Relaxed point defects in Mg5ZnO6 (C2/m)

Each is one defect in a periodic cell, named by the atoms that it adds and removes. Nearby atoms may have rearranged, and its site needn't be the most stable one. Unless it was free, the lattice is the bulk crystal's, which may come from another functional.

Ca in place of one Mg atom (CaMg39O48Zn8), loosely relaxed in r2SCAN:
96
Lattice="3.4586 0 -9.7303 -10.3287 0 -0.0095 -3.4351 8.9404 -4.8699" pbc="T T T"
O -1.723 8.847 -13.487
O -9.461 7.435 -13.406
O -4.305 7.423 -13.401
O -6.823 8.934 -13.414
Zn -6.008 4.476 -12.174
Mg -8.585 5.965 -12.18
Mg -3.427 5.965 -12.171
Mg -6.007 7.441 -12.175
Mg -0.843 7.412 -12.17
Zn -8.563 8.929 -12.179
Zn -3.452 8.933 -12.167
O -5.125 2.967 -10.961
O 0.021 2.959 -10.955
O -7.754 4.481 -10.953
O -2.593 4.474 -10.937
O -5.132 5.982 -10.942
O 0.028 5.969 -10.943
O -7.709 7.421 -10.948
O -2.554 7.435 -10.944
O -10.291 8.847 -10.862
O -5.191 8.934 -10.936
Mg -4.258 1.478 -9.763
Mg 0.858 1.477 -9.765
Mg -6.857 3.009 -9.775
Mg 0.86 4.49 -9.756
Mg -1.705 2.997 -9.74
Mg -4.284 4.47 -9.744
Mg -6.868 5.948 -9.743
Mg -1.71 5.948 -9.736
Mg -9.441 7.439 -9.722
Mg -4.295 7.462 -9.736
Mg -6.875 8.934 -9.74
Mg -1.715 8.923 -9.706
O -5.916 1.513 -8.618
O -8.663 3.049 -8.62
O -0.856 1.51 -8.531
O -3.426 2.965 -8.538
O -5.986 4.465 -8.544
O -0.834 4.479 -8.539
O -8.605 5.986 -8.534
O -3.446 5.98 -8.54
O -11.194 7.418 -8.527
O -6.027 7.427 -8.535
O -8.559 8.939 -8.532
O -3.412 8.931 -8.524
Ca -7.737 1.49 -7.31
Mg -2.572 1.491 -7.305
Mg -5.12 2.994 -7.309
Mg -0.022 2.995 -7.302
Zn -7.739 4.486 -7.307
Zn -2.573 4.475 -7.305
Mg -10.32 5.962 -7.309
Mg -5.151 5.962 -7.312
Mg -7.736 7.449 -7.309
Mg -2.571 7.436 -7.305
Zn -10.312 8.936 -7.311
Zn -5.155 8.937 -7.305
O -4.287 1.51 -6.079
O -1.716 2.965 -6.073
O -9.489 4.466 -6.075
O -4.31 4.479 -6.071
O -6.866 5.986 -6.086
O -1.697 5.98 -6.071
O -9.444 7.425 -6.083
O -4.277 7.416 -6.092
O -12.059 8.931 -6.095
O -6.912 8.939 -6.087
O 0.773 1.515 -5.99
O -6.807 3.049 -6
Mg -3.437 2.997 -4.871
Mg -6.004 4.489 -4.853
Mg -0.86 4.47 -4.866
Mg -8.602 5.948 -4.876
Mg -3.432 5.947 -4.874
Mg -6.031 7.439 -4.897
Mg -11.177 7.462 -4.883
Mg -8.597 8.934 -4.879
Mg -3.428 8.922 -4.905
Mg -6.001 1.476 -4.844
Mg -0.885 1.477 -4.847
Mg -8.614 3.009 -4.845
O -7.754 1.512 -3.672
O -2.597 1.511 -3.664
O -10.346 2.966 -3.659
O -5.163 2.958 -3.657
O -7.719 4.481 -3.665
O -2.55 4.474 -3.673
O -10.339 5.982 -3.678
O -5.17 5.969 -3.668
Mg -9.465 1.492 -2.444
Mg -4.301 1.491 -2.44
Mg -6.879 2.983 -2.443
Mg -1.722 2.983 -2.438
Zn -4.299 4.465 -2.441
O -6.004 1.512 -1.215
O -0.847 1.513 -1.207
